Relaxed structures from a DFT study of the reaction O-H* + WCl5 → O-WCl4* + HCl (first ligand exchange) on hydroxylated α-Al2O3(0001), with 15.3 bridging OH per nm²

They can include metastable forms and reference structures, such as a clean host or a free molecule. Learned potentials proposed many of the starting structures, and made any amorphous part.

A slab (Al49Cl5H21O84W, net moment 1 μB), relaxed in r2SCAN+rVV10 with the first 35 atoms held:
160
Lattice="12.5758 0 0 -6.2879 10.891 0 0 0 25" pbc="T T F"
Al 0.001 0 6
Al 8.085 1.556 6
Al 3.594 3.112 6
Al -0.897 4.668 6
Al 7.187 6.224 6
Al 2.696 7.78 6
Al -1.796 9.335 6
O 11.002 0.59 6.137
O 1.299 1.069 6.137
O 3.871 1.453 6.137
O 6.511 2.146 6.137
O 9.383 2.625 6.137
O -0.621 3.009 6.137
O 2.019 3.702 6.137
O 4.892 4.181 6.137
O 7.464 4.565 6.137
O -2.472 5.258 6.137
O 0.401 5.737 6.137
O 2.972 6.121 6.137
O 5.612 6.814 6.137
O -4.091 7.293 6.137
O -1.519 7.677 6.137
O 1.121 8.369 6.137
O 3.994 8.848 6.137
O 6.565 9.233 6.137
O -3.37 9.925 6.137
O -0.498 10.404 6.137
O 2.074 10.789 6.137
Al 5.391 1.038 7.002
Al 0.899 2.594 7.002
Al 8.984 4.149 7.002
Al 4.492 5.705 7.002
Al 0.001 7.261 7.002
Al -4.491 8.817 7.002
Al 3.594 10.373 7.002
Al 2.696 0.52 7.285
Al 10.779 2.073 7.282
Al 6.29 3.627 7.284
Al 1.797 5.183 7.278
Al -2.696 6.743 7.276
Al 5.393 8.3 7.279
Al 0.899 9.858 7.279
O 4.279 0.07 8.281
O 6.791 0.557 8.275
O 9.598 0.927 8.279
O -0.216 1.622 8.276
O 2.295 2.127 8.296
O 5.109 2.497 8.289
O 7.868 3.175 8.282
O 10.376 3.667 8.27
O 0.619 4.047 8.289
O 3.38 4.726 8.289
O 5.885 5.222 8.287
O 8.695 5.598 8.274
O -1.123 6.292 8.264
O 1.4 6.779 8.272
O 4.205 7.151 8.276
O 6.971 7.843 8.276
O -3.089 8.342 8.274
O -0.283 8.713 8.277
O 2.483 9.397 8.281
O 4.994 9.889 8.282
O -4.771 10.27 8.27
Al -0.92 4.665 9.139
Al 7.193 6.223 9.147
Al 2.693 7.777 9.13
Al 0.01 0.006 9.152
Al 8.087 1.548 9.16
Al 3.603 3.104 9.18
Al -1.796 9.344 9.158
Al 5.393 1.035 9.627
Al 0.895 2.592 9.625
Al 8.968 4.139 9.618
Al 4.495 5.694 9.599
Al -0.023 7.286 9.588
Al -4.469 8.82 9.602
Al 3.596 10.369 9.618
O 0.159 5.649 10.408
O 6.589 9.47 10.44
O 8.368 0.102 10.47
O 11.189 0.466 10.47
O 1.111 0.962 10.457
O 3.867 1.684 10.463
O 6.703 2.031 10.461
O 9.2 2.509 10.465
O -0.632 3.232 10.452
O 2.229 3.633 10.522
O 4.669 4.1 10.537
O 7.446 4.79 10.464
O -2.304 5.137 10.462
O 2.97 6.305 10.464
O 5.792 6.712 10.454
O 8.307 7.18 10.451
O -1.523 7.903 10.456
O 1.319 8.236 10.455
O 3.827 8.706 10.473
O -3.177 9.816 10.46
O -0.666 10.288 10.468
Al 1.667 5.21 11.258
Al 5.464 8.334 11.326
Al 2.699 0.508 11.41
Al 10.778 2.064 11.405
Al 6.286 3.625 11.41
Al -2.687 6.74 11.395
Al 0.925 9.833 11.41
Al 12.558 0.024 11.738
Al 8.064 1.575 11.738
Al -0.946 4.668 11.723
Al 7.202 6.24 11.715
Al 2.69 7.751 11.685
Al -1.799 9.353 11.73
Al 3.592 3.098 11.803
O 2.411 1.982 12.539
O 5.153 2.63 12.549
O 0.644 4.226 12.491
H 4.746 6.261 12.501
O 1.701 6.535 12.545
O 6.963 0.411 12.606
O 9.605 1.095 12.572
O -0.429 1.537 12.622
O 7.652 3.113 12.603
O -2.047 3.548 12.615
O 5.961 5.191 12.559
O 8.713 5.759 12.565
O -1.319 6.202 12.602
H -0.607 6.859 12.647
O 4.307 7.183 12.567
O 6.784 7.772 12.576
O -2.943 8.222 12.585
H 7.532 8.39 12.647
O -0.251 8.838 12.566
O 2.318 9.235 12.624
O 5.131 9.731 12.575
O -4.776 10.427 12.575
O -2.219 10.858 12.616
H 4.789 0.613 12.698
H 0.326 2.148 12.665
H 8.4 3.728 12.674
H 3.059 9.863 12.682
O 3.328 4.332 13.425
H 0.757 4.458 13.429
H 5.463 9.453 13.434
H 7.258 0.207 13.496
H 9.777 1.311 13.489
H 2.533 1.853 13.497
H 5.355 2.791 13.483
H -1.699 3.306 13.478
H 6.086 4.943 13.492
H 8.866 5.937 13.493
H 1.571 6.4 13.493
H -2.654 7.985 13.469
H -0.096 9.07 13.484
H -4.588 10.669 13.484
H 4.267 7.3 13.569
W 3.353 4.459 15.219
Cl 5.665 3.845 15.348
Cl 1.06 5.212 15.324
Cl 4.011 6.799 15.366
Cl 2.709 2.179 15.496
Cl 3.351 4.543 17.552

A slab (Al49Cl5H21O84W, net moment 1 μB), relaxed in r2SCAN+rVV10 with the first 35 atoms held:
160
Lattice="12.5758 0 0 -6.2879 10.891 0 0 0 25" pbc="T T F"
Al 0.001 0 6
Al 8.085 1.556 6
Al 3.594 3.112 6
Al -0.897 4.668 6
Al 7.187 6.224 6
Al 2.696 7.78 6
Al -1.796 9.335 6
O 11.002 0.59 6.137
O 1.299 1.069 6.137
O 3.871 1.453 6.137
O 6.511 2.146 6.137
O 9.383 2.625 6.137
O -0.621 3.009 6.137
O 2.019 3.702 6.137
O 4.892 4.181 6.137
O 7.464 4.565 6.137
O -2.472 5.258 6.137
O 0.401 5.737 6.137
O 2.972 6.121 6.137
O 5.612 6.814 6.137
O -4.091 7.293 6.137
O -1.519 7.677 6.137
O 1.121 8.369 6.137
O 3.994 8.848 6.137
O 6.565 9.233 6.137
O -3.37 9.925 6.137
O -0.498 10.404 6.137
O 2.074 10.789 6.137
Al 5.391 1.038 7.002
Al 0.899 2.594 7.002
Al 8.984 4.149 7.002
Al 4.492 5.705 7.002
Al 0.001 7.261 7.002
Al -4.491 8.817 7.002
Al 3.594 10.373 7.002
Al 2.697 0.521 7.285
Al 10.778 2.074 7.283
Al 6.29 3.627 7.284
Al 1.796 5.182 7.279
Al -2.695 6.743 7.276
Al 5.392 8.3 7.278
Al 0.898 9.859 7.279
O 4.278 0.07 8.279
O 6.791 0.556 8.274
O 9.598 0.928 8.28
O -0.217 1.622 8.277
O 2.294 2.128 8.296
O 5.108 2.497 8.289
O 7.868 3.176 8.281
O 10.375 3.668 8.271
O 0.618 4.046 8.29
O 3.378 4.727 8.289
O 5.885 5.223 8.286
O 8.695 5.599 8.273
O -1.124 6.291 8.265
O 1.401 6.777 8.273
O 4.205 7.153 8.276
O 6.971 7.844 8.275
O -3.089 8.342 8.274
O -0.283 8.712 8.275
O 2.486 9.397 8.282
O 4.994 9.888 8.284
O -4.771 10.271 8.27
Al 0.01 0.008 9.149
Al -0.92 4.664 9.143
Al 7.194 6.223 9.143
Al 2.693 7.775 9.129
Al 8.085 1.548 9.16
Al 3.602 3.104 9.182
Al -1.794 9.345 9.157
Al 5.389 1.037 9.628
Al 0.893 2.595 9.628
Al 8.968 4.138 9.618
Al 4.495 5.692 9.598
Al -0.022 7.283 9.59
Al -4.467 8.82 9.599
Al 3.595 10.369 9.618
O 0.157 5.643 10.408
O 1.322 8.246 10.442
O 6.592 9.472 10.436
O 8.368 0.103 10.47
O 11.189 0.464 10.47
O 1.112 0.965 10.463
O 3.857 1.681 10.459
O 6.706 2.032 10.456
O 9.199 2.51 10.467
O -0.638 3.229 10.453
O 2.226 3.631 10.532
O 4.667 4.099 10.526
O 7.444 4.792 10.462
O -2.308 5.137 10.465
O 2.984 6.308 10.47
O 5.787 6.718 10.455
O 8.305 7.182 10.45
O -1.524 7.901 10.455
O 3.832 8.703 10.486
O -3.177 9.813 10.458
O -0.669 10.289 10.466
Al 1.668 5.218 11.265
Al 5.47 8.337 11.314
Al 2.702 0.504 11.406
Al 10.777 2.064 11.407
Al 6.284 3.626 11.41
Al -2.688 6.74 11.396
Al 0.921 9.837 11.407
Al 12.557 0.023 11.732
Al 8.062 1.579 11.739
Al -0.95 4.669 11.732
Al 7.2 6.239 11.707
Al 2.681 7.758 11.686
Al -1.799 9.348 11.729
Al 3.583 3.109 11.807
O 5.155 2.641 12.51
O 0.638 4.244 12.488
O 5.95 5.191 12.536
O 1.642 6.568 12.495
O 6.954 0.418 12.602
O 9.601 1.092 12.572
O -0.438 1.524 12.625
O 2.426 1.968 12.572
O 7.65 3.116 12.609
O -2.046 3.543 12.622
O 8.706 5.76 12.565
O -1.327 6.204 12.604
H 4.748 6.238 12.558
H -0.594 6.837 12.649
O 4.28 7.154 12.648
O 6.772 7.767 12.575
O -2.947 8.221 12.587
O -0.251 8.844 12.56
O 2.316 9.243 12.625
O 5.133 9.723 12.573
O -4.778 10.418 12.57
O -2.22 10.853 12.615
H 4.796 0.598 12.691
H 0.322 2.125 12.699
H 8.4 3.729 12.677
H 7.52 8.385 12.651
H 3.05 9.879 12.676
H 0.806 4.221 13.44
O 3.286 4.327 13.394
H 5.486 9.462 13.428
H 7.232 0.216 13.497
H 9.775 1.31 13.488
H 2.581 1.814 13.511
H 5.296 2.652 13.471
H -1.697 3.302 13.486
H 6.043 5.038 13.491
H 8.856 5.941 13.493
H 1.62 6.453 13.465
H -2.646 7.977 13.465
H -0.083 9.046 13.482
H -4.595 10.647 13.483
H 4.359 7.333 13.604
W 3.239 4.396 15.203
Cl 1.25 3.064 15.281
Cl 4.576 2.418 15.392
Cl 5.171 5.832 15.355
Cl 1.883 6.362 15.396
Cl 3.228 4.358 17.537

A slab (Al49Cl5H21O84W, net moment 1 μB), relaxed in r2SCAN+rVV10 with the first 35 atoms held:
160
Lattice="12.5758 0 0 -6.2879 10.891 0 0 0 25" pbc="T T F"
Al 0.001 0 6
Al 8.085 1.556 6
Al 3.594 3.112 6
Al -0.897 4.668 6
Al 7.187 6.224 6
Al 2.696 7.78 6
Al -1.796 9.335 6
O 11.002 0.59 6.137
O 1.299 1.069 6.137
O 3.871 1.453 6.137
O 6.511 2.146 6.137
O 9.383 2.625 6.137
O -0.621 3.009 6.137
O 2.019 3.702 6.137
O 4.892 4.181 6.137
O 7.464 4.565 6.137
O -2.472 5.258 6.137
O 0.401 5.737 6.137
O 2.972 6.121 6.137
O 5.612 6.814 6.137
O -4.091 7.293 6.137
O -1.519 7.677 6.137
O 1.121 8.369 6.137
O 3.994 8.848 6.137
O 6.565 9.233 6.137
O -3.37 9.925 6.137
O -0.498 10.404 6.137
O 2.074 10.788 6.137
Al 5.39 1.038 7.002
Al 0.899 2.594 7.002
Al 8.984 4.149 7.002
Al 4.492 5.705 7.002
Al 0.001 7.261 7.002
Al -4.49 8.817 7.002
Al 3.594 10.373 7.002
Al 2.693 0.52 7.279
Al 10.781 2.076 7.284
Al 6.291 3.632 7.279
Al 1.796 5.183 7.283
Al -2.695 6.74 7.282
Al 5.395 8.299 7.281
Al 0.898 9.857 7.277
O 4.266 0.068 8.267
O 6.788 0.559 8.272
O 9.597 0.928 8.277
O -0.216 1.62 8.279
O 2.296 2.116 8.274
O 5.102 2.491 8.277
O 7.867 3.177 8.275
O 10.384 3.671 8.277
O 0.616 4.047 8.277
O 3.38 4.736 8.279
O 5.892 5.226 8.276
O 8.702 5.598 8.277
O -1.11 6.291 8.282
O 1.398 6.793 8.29
O 4.214 7.164 8.285
O 6.971 7.842 8.281
O -3.094 8.334 8.273
O -0.276 8.714 8.293
O 2.484 9.394 8.283
O 4.988 9.885 8.29
O -4.778 10.263 8.278
Al 8.085 1.56 9.149
Al 2.706 7.778 9.13
Al -1.816 9.336 9.141
Al 0.004 0 9.158
Al 3.584 3.113 9.155
Al -0.895 4.665 9.16
Al 7.196 6.217 9.155
Al 5.371 1.068 9.591
Al 0.896 2.59 9.616
Al 8.988 4.144 9.618
Al 4.508 5.688 9.611
Al -0.005 7.256 9.62
Al -4.501 8.809 9.619
Al 3.604 10.379 9.618
O 8.355 0.086 10.442
O 2.97 6.33 10.437
O -0.736 10.316 10.413
O 11.2 0.475 10.46
O 1.117 0.955 10.46
O 3.861 1.675 10.458
O 6.703 2.013 10.462
O 9.203 2.505 10.45
O -0.615 3.238 10.464
O 2.204 3.587 10.464
O 4.715 4.062 10.465
O 7.466 4.777 10.462
O -2.281 5.145 10.466
O 0.224 5.635 10.467
O 5.804 6.695 10.46
O 8.307 7.178 10.464
O -1.515 7.905 10.464
O 1.346 8.299 10.516
O 3.789 8.762 10.545
O 6.556 9.449 10.473
O -3.196 9.801 10.468
Al 0.79 9.904 11.237
Al 2.691 0.508 11.397
Al 10.797 2.081 11.405
Al 6.307 3.605 11.4
Al 1.794 5.161 11.41
Al -2.688 6.734 11.402
Al 5.424 8.282 11.408
Al 12.552 0.026 11.732
Al 8.113 1.552 11.733
Al 3.583 3.119 11.727
Al -0.917 4.688 11.742
Al 7.175 6.223 11.729
Al 2.736 7.687 11.679
Al -1.823 9.341 11.729
O 7.066 0.329 12.538
O 9.656 1.103 12.506
O 4.248 7.305 12.545
O -0.214 8.906 12.515
H 4.789 0.634 12.644
O -0.403 1.55 12.613
O 2.443 1.994 12.595
O 5.124 2.618 12.567
O 7.662 3.061 12.621
O -2.052 3.565 12.598
O 0.627 4.232 12.583
O 3.173 4.64 12.612
O 6.04 5.093 12.599
O 8.715 5.763 12.568
O -1.313 6.218 12.62
O 1.555 6.701 12.559
O 6.78 7.755 12.611
O -2.93 8.221 12.618
O 5.136 9.776 12.649
O -4.776 10.427 12.569
O -2.213 10.868 12.611
H 0.356 2.154 12.657
H 8.421 3.664 12.685
H 3.924 5.251 12.675
H -0.562 6.834 12.653
H 7.536 8.363 12.663
H 3.636 9.696 13.146
H -0.095 9.165 13.439
H 7.086 0.163 13.489
H 9.805 1.105 13.459
H 2.755 1.75 13.469
H 5.295 2.85 13.481
H -1.769 3.27 13.467
H 0.802 4.449 13.499
H 6.364 4.856 13.472
H 8.885 5.965 13.487
H 1.745 6.547 13.495
H 4.439 7.404 13.487
H -2.584 7.957 13.475
H 5.522 9.486 13.491
H -4.619 10.637 13.49
O 2.78 9.296 13.562
Cl 0.458 10.079 15.425
Cl 9.849 0.559 15.522
Cl 1.839 7.048 15.549
Cl 4.901 8.365 15.479
W 2.689 9.246 15.464
Cl 2.708 9.298 17.749

A slab (Al49Cl4H20O84W, net moment 1 μB), relaxed in r2SCAN+rVV10 with the first 35 atoms held:
158
Lattice="12.5758 0 0 -6.2879 10.891 0 0 0 25" pbc="T T F"
Al 0.001 0 6
Al 8.085 1.556 6
Al 3.594 3.112 6
Al -0.897 4.668 6
Al 7.187 6.224 6
Al 2.696 7.78 6
Al -1.796 9.335 6
O 11.002 0.59 6.137
O 1.299 1.069 6.137
O 3.871 1.453 6.137
O 6.511 2.146 6.137
O 9.383 2.625 6.137
O -0.621 3.009 6.137
O 2.019 3.702 6.137
O 4.892 4.181 6.137
O 7.464 4.565 6.137
O -2.472 5.258 6.137
O 0.401 5.737 6.137
O 2.972 6.121 6.137
O 5.612 6.814 6.137
O -4.091 7.293 6.137
O -1.519 7.677 6.137
O 1.121 8.369 6.137
O 3.994 8.848 6.137
O 6.565 9.233 6.137
O -3.37 9.925 6.137
O -0.498 10.404 6.137
O 2.074 10.789 6.137
Al 5.391 1.038 7.002
Al 0.899 2.594 7.002
Al 8.984 4.149 7.002
Al 4.492 5.705 7.002
Al 0.001 7.261 7.002
Al -4.491 8.817 7.002
Al 3.594 10.373 7.002
Al 2.696 0.517 7.278
Al 10.778 2.075 7.279
Al 6.291 3.631 7.281
Al 1.796 5.187 7.278
Al -2.695 6.743 7.282
Al 5.392 8.299 7.283
Al 0.898 9.858 7.282
O 4.278 0.066 8.278
O 6.791 0.563 8.278
O 9.598 0.935 8.278
O -0.216 1.618 8.279
O 2.299 2.107 8.264
O 5.11 2.489 8.274
O 7.87 3.18 8.281
O 10.383 3.671 8.275
O 0.615 4.046 8.276
O 3.373 4.738 8.291
O 5.889 5.228 8.275
O 8.701 5.602 8.278
O -1.11 6.29 8.28
O 1.403 6.788 8.284
O 4.199 7.15 8.291
O 6.969 7.845 8.276
O -3.09 8.34 8.274
O -0.276 8.713 8.286
O 2.471 9.403 8.287
O 4.989 9.894 8.276
O -4.776 10.267 8.275
Al 3.601 3.095 9.139
Al -0.902 4.664 9.149
Al 8.088 1.561 9.158
Al 7.188 6.224 9.152
Al 2.691 7.789 9.153
Al -1.797 9.339 9.154
Al 6.288 10.881 9.155
Al 5.398 1.038 9.616
Al 0.881 2.566 9.592
Al 8.983 4.155 9.617
Al 4.497 5.707 9.616
Al -0.007 7.275 9.613
Al -4.49 8.821 9.611
Al 3.593 10.387 9.616
O 2.214 3.54 10.415
O 3.814 8.739 10.45
O 8.36 0.134 10.459
O 11.19 0.487 10.466
O 1.116 0.957 10.46
O 3.879 1.674 10.464
O 6.698 2.043 10.47
O 9.207 2.53 10.471
O -0.61 3.246 10.46
O 4.706 4.074 10.459
O 7.462 4.794 10.462
O -2.277 5.154 10.461
O 0.237 5.653 10.463
O 2.929 6.354 10.513
O 5.799 6.706 10.456
O 8.298 7.191 10.459
O -1.525 7.907 10.458
O 1.302 8.237 10.524
O 6.565 9.458 10.457
O -3.183 9.819 10.461
O -0.678 10.301 10.465
Al 1.815 5.078 11.247
Al 2.7 0.52 11.393
Al 10.795 2.092 11.403
Al 6.295 3.637 11.402
Al -2.705 6.753 11.388
Al 5.414 8.305 11.394
Al 0.897 9.878 11.406
Al 12.558 0.023 11.731
Al 8.072 1.591 11.734
Al 3.592 3.127 11.72
Al -0.912 4.722 11.731
Al 7.166 6.246 11.726
Al 2.725 7.858 11.727
Al -1.818 9.362 11.725
O 0.667 4.367 12.515
O 3.13 4.689 12.536
O 4.237 7.341 12.529
O 6.933 0.465 12.608
O 9.617 1.123 12.572
O -0.406 1.554 12.621
O 2.427 2.029 12.588
H 0.375 2.13 12.644
O 5.111 2.676 12.582
O 7.662 3.112 12.626
O -2.01 3.579 12.614
O 6.018 5.129 12.589
H 3.882 5.3 12.602
O 8.706 5.768 12.56
O -1.34 6.24 12.603
O 6.77 7.769 12.618
O -2.951 8.238 12.603
O -0.273 8.887 12.567
O 2.293 9.376 12.575
O 5.131 9.791 12.584
H 3.033 10.002 12.64
O -4.761 10.446 12.559
O -2.221 10.887 12.62
H 4.82 0.608 12.661
H 8.401 3.742 12.662
H -0.667 6.932 12.677
H 7.526 8.379 12.66
O 1.691 6.923 13.221
H 0.922 4.369 13.441
H 7.258 0.193 13.471
H 9.778 1.334 13.492
H 2.743 1.782 13.46
H 5.276 2.901 13.498
H -1.662 3.331 13.474
H 6.312 4.9 13.473
H 8.894 5.984 13.474
H 4.44 7.345 13.467
H -2.606 7.983 13.464
H -0.182 9.09 13.503
H 5.388 9.524 13.469
H -4.578 10.621 13.482
W 1.702 6.924 14.949
Cl 3.831 6.136 15.5
Cl -0.421 7.713 15.543
Cl 0.94 4.844 15.672
Cl 2.469 8.959 15.724

A slab (Al49Cl4H20O84W, net moment 1 μB), relaxed in r2SCAN+rVV10 with the first 35 atoms held:
158
Lattice="12.5758 0 0 -6.2879 10.891 0 0 0 25" pbc="T T F"
Al 0.001 0 6
Al 8.085 1.556 6
Al 3.594 3.112 6
Al -0.897 4.668 6
Al 7.187 6.224 6
Al 2.696 7.78 6
Al -1.796 9.335 6
O 11.002 0.59 6.137
O 1.299 1.069 6.137
O 3.871 1.453 6.137
O 6.511 2.146 6.137
O 9.383 2.625 6.137
O -0.621 3.009 6.137
O 2.019 3.702 6.137
O 4.892 4.181 6.137
O 7.464 4.565 6.137
O -2.472 5.258 6.137
O 0.401 5.737 6.137
O 2.972 6.121 6.137
O 5.612 6.814 6.137
O -4.091 7.293 6.137
O -1.519 7.677 6.137
O 1.121 8.369 6.137
O 3.994 8.848 6.137
O 6.565 9.233 6.137
O -3.37 9.925 6.137
O -0.498 10.404 6.137
O 2.074 10.789 6.137
Al 5.391 1.038 7.002
Al 0.899 2.594 7.002
Al 8.984 4.149 7.002
Al 4.492 5.705 7.002
Al 0.001 7.261 7.002
Al -4.491 8.817 7.002
Al 3.594 10.373 7.002
Al 2.696 0.517 7.278
Al 10.778 2.075 7.279
Al 6.291 3.631 7.282
Al 1.796 5.187 7.278
Al -2.695 6.743 7.282
Al 5.392 8.299 7.283
Al 0.898 9.858 7.282
O 4.279 0.067 8.279
O 6.791 0.563 8.278
O 9.598 0.934 8.278
O -0.216 1.618 8.279
O 2.299 2.107 8.265
O 5.11 2.489 8.275
O 7.87 3.179 8.281
O 10.384 3.67 8.274
O 0.615 4.046 8.276
O 3.373 4.738 8.292
O 5.889 5.228 8.275
O 8.7 5.602 8.277
O -1.11 6.291 8.28
O 1.403 6.788 8.284
O 4.199 7.15 8.29
O 6.969 7.845 8.276
O -3.09 8.34 8.275
O -0.276 8.714 8.287
O 2.471 9.403 8.287
O 4.989 9.894 8.276
O -4.776 10.267 8.275
Al 3.602 3.095 9.141
Al -0.903 4.664 9.148
Al 8.088 1.56 9.158
Al 7.188 6.224 9.152
Al 2.692 7.789 9.15
Al -1.797 9.339 9.155
Al 6.288 10.881 9.155
Al 5.398 1.038 9.617
Al 0.882 2.567 9.592
Al 8.982 4.154 9.616
Al 4.496 5.706 9.615
Al -0.007 7.275 9.612
Al -4.49 8.822 9.611
Al 3.593 10.387 9.615
O 2.214 3.542 10.419
O 3.815 8.738 10.445
O 8.359 0.134 10.459
O 11.19 0.487 10.466
O 1.115 0.958 10.46
O 3.879 1.676 10.465
O 6.699 2.043 10.471
O 9.207 2.529 10.471
O -0.608 3.246 10.462
O 4.706 4.075 10.46
O 7.461 4.793 10.461
O -2.278 5.152 10.456
O 0.238 5.651 10.46
O 2.927 6.354 10.512
O 5.797 6.705 10.457
O 8.297 7.191 10.458
O -1.523 7.91 10.459
O 1.298 8.237 10.528
O 6.565 9.458 10.457
O -3.183 9.82 10.461
O -0.678 10.302 10.469
Al 1.814 5.08 11.249
Al 2.699 0.523 11.393
Al 10.796 2.092 11.404
Al 6.297 3.637 11.401
Al -2.707 6.752 11.383
Al 5.412 8.303 11.393
Al 0.898 9.878 11.408
Al 12.557 0.021 11.73
Al 8.073 1.59 11.735
Al 3.594 3.132 11.724
Al -0.911 4.721 11.729
Al 7.165 6.245 11.727
Al 2.724 7.858 11.723
Al -1.819 9.363 11.728
O 0.668 4.381 12.524
O 3.135 4.699 12.539
O 4.231 7.332 12.527
O 6.939 0.462 12.614
O 9.619 1.123 12.571
O -0.406 1.552 12.621
O 2.427 2.034 12.589
H 0.376 2.126 12.647
O 5.113 2.673 12.58
O 7.663 3.111 12.626
O -2.009 3.58 12.613
O 6.021 5.126 12.59
H 3.882 5.317 12.595
O 8.705 5.767 12.558
O -1.345 6.241 12.582
O 6.769 7.768 12.617
O -2.954 8.238 12.602
O -0.277 8.894 12.59
O 2.304 9.377 12.564
O 5.133 9.786 12.586
H 3.042 10.006 12.63
O -4.761 10.448 12.559
O -2.223 10.889 12.621
H 4.818 0.612 12.661
H 8.403 3.741 12.662
H -0.675 6.934 12.671
H 7.526 8.376 12.658
O 1.665 6.942 13.228
H 0.942 4.375 13.446
H 7.268 0.189 13.476
H 9.781 1.325 13.493
H 2.738 1.786 13.463
H 5.289 2.882 13.497
H -1.664 3.332 13.475
H 6.325 4.892 13.47
H 8.9 5.982 13.471
H 4.402 7.398 13.471
H -2.609 7.982 13.463
H -0.18 9.166 13.508
H 5.403 9.518 13.467
H -4.577 10.618 13.482
W 1.571 6.991 14.952
Cl -0.679 7.135 15.528
Cl 1.417 4.768 15.641
Cl 1.653 9.215 15.626
Cl 3.788 6.877 15.669

A slab (Al49Cl4H20O84W, net moment 1 μB), relaxed in r2SCAN+rVV10 with the first 35 atoms held:
158
Lattice="12.5758 0 0 -6.2879 10.891 0 0 0 25" pbc="T T F"
Al 0.001 0 6
Al 8.085 1.556 6
Al 3.594 3.112 6
Al -0.897 4.668 6
Al 7.187 6.224 6
Al 2.696 7.78 6
Al -1.796 9.335 6
O 11.002 0.59 6.137
O 1.299 1.069 6.137
O 3.871 1.453 6.137
O 6.511 2.146 6.137
O 9.383 2.625 6.137
O -0.621 3.009 6.137
O 2.019 3.702 6.137
O 4.892 4.181 6.137
O 7.464 4.565 6.137
O -2.472 5.258 6.137
O 0.401 5.737 6.137
O 2.972 6.121 6.137
O 5.612 6.814 6.137
O -4.091 7.293 6.137
O -1.519 7.677 6.137
O 1.121 8.369 6.137
O 3.994 8.848 6.137
O 6.565 9.233 6.137
O -3.37 9.925 6.137
O -0.498 10.404 6.137
O 2.074 10.789 6.137
Al 5.391 1.038 7.002
Al 0.899 2.594 7.002
Al 8.984 4.149 7.002
Al 4.492 5.705 7.002
Al 0.001 7.261 7.002
Al -4.491 8.817 7.002
Al 3.594 10.373 7.002
Al 2.695 0.517 7.282
Al 10.777 2.072 7.282
Al 6.291 3.629 7.279
Al 1.797 5.187 7.278
Al -2.696 6.745 7.283
Al 5.392 8.3 7.278
Al 0.897 9.856 7.282
O 4.272 0.066 8.281
O 6.785 0.559 8.278
O 9.593 0.932 8.277
O -0.221 1.629 8.289
O 2.293 2.119 8.277
O 5.105 2.489 8.274
O 7.868 3.177 8.28
O 10.386 3.662 8.285
O 0.607 4.046 8.285
O 3.376 4.732 8.276
O 5.895 5.228 8.276
O 8.702 5.598 8.276
O -1.104 6.286 8.293
O 1.397 6.777 8.289
O 4.215 7.161 8.264
O 6.972 7.844 8.278
O -3.092 8.338 8.276
O -0.285 8.711 8.278
O 2.477 9.404 8.276
O 4.991 9.896 8.275
O -4.779 10.268 8.276
Al 3.598 3.108 9.14
Al 2.707 7.793 9.14
Al 8.08 1.552 9.158
Al -0.905 4.66 9.15
Al 7.198 6.225 9.155
Al -1.799 9.334 9.156
Al 6.284 10.886 9.154
Al 5.38 1.037 9.617
Al 0.887 2.582 9.613
Al 8.971 4.14 9.616
Al 4.524 5.706 9.591
Al -0.005 7.27 9.618
Al -4.5 8.819 9.614
Al 3.585 10.381 9.617
O -2.287 5.151 10.445
O 3.01 6.378 10.409
O 8.351 0.12 10.467
O 11.178 0.479 10.465
O 1.102 0.953 10.456
O 3.848 1.682 10.456
O 6.684 2.036 10.468
O 9.194 2.51 10.463
O -0.597 3.242 10.532
O 2.169 3.608 10.462
O 4.693 4.073 10.453
O 7.456 4.787 10.463
O 0.23 5.594 10.52
O 5.801 6.702 10.461
O 8.296 7.187 10.461
O -1.523 7.901 10.458
O 1.305 8.259 10.46
O 3.803 8.751 10.466
O 6.553 9.449 10.462
O -3.194 9.811 10.467
O -0.692 10.298 10.467
Al 1.895 5.261 11.245
Al 2.677 0.511 11.401
Al 10.772 2.057 11.418
Al 6.275 3.628 11.401
Al -2.706 6.757 11.385
Al 5.383 8.285 11.398
Al 0.888 9.859 11.4
Al 8.057 1.577 11.734
Al 3.558 3.116 11.707
Al -0.98 4.689 11.723
Al 7.159 6.238 11.731
Al 2.664 7.824 11.727
Al -1.826 9.366 11.735
Al 6.25 10.885 11.723
O 2.37 2.025 12.545
O 3.084 4.633 12.547
O 1.528 6.624 12.521
O 6.918 0.451 12.601
O 9.595 1.099 12.582
O -0.435 1.511 12.622
O 5.081 2.665 12.57
O 7.644 3.099 12.622
O 10.479 3.557 12.556
H 8.391 3.721 12.642
O 6.018 5.112 12.599
O 8.706 5.77 12.56
O -1.332 6.215 12.585
H -0.58 6.829 12.636
O 4.19 7.304 12.557
O 6.75 7.757 12.624
O -2.952 8.228 12.603
O -0.284 8.877 12.563
O 2.252 9.321 12.634
O 5.115 9.763 12.598
O -4.785 10.433 12.573
O -2.244 10.889 12.619
H 4.784 0.625 12.669
H 0.372 2.044 12.666
H 3.8 5.269 12.711
H 7.496 8.379 12.665
H 3.002 9.938 12.677
O 0.382 4.242 13.242
H 1.827 6.373 13.404
H 7.248 0.192 13.465
H 9.794 1.302 13.498
H 2.568 1.866 13.474
H 5.225 2.878 13.493
H 10.622 3.368 13.491
H 6.356 4.85 13.458
H 8.891 5.973 13.478
H 4.353 7.496 13.481
H -2.607 7.961 13.459
H -0.096 9.045 13.486
H 5.453 9.517 13.462
H -4.621 10.672 13.486
W 0.493 4.227 14.967
Cl 2.383 5.482 15.512
Cl 1.744 2.379 15.649
Cl -1.369 2.961 15.616
Cl -0.694 6.038 15.764
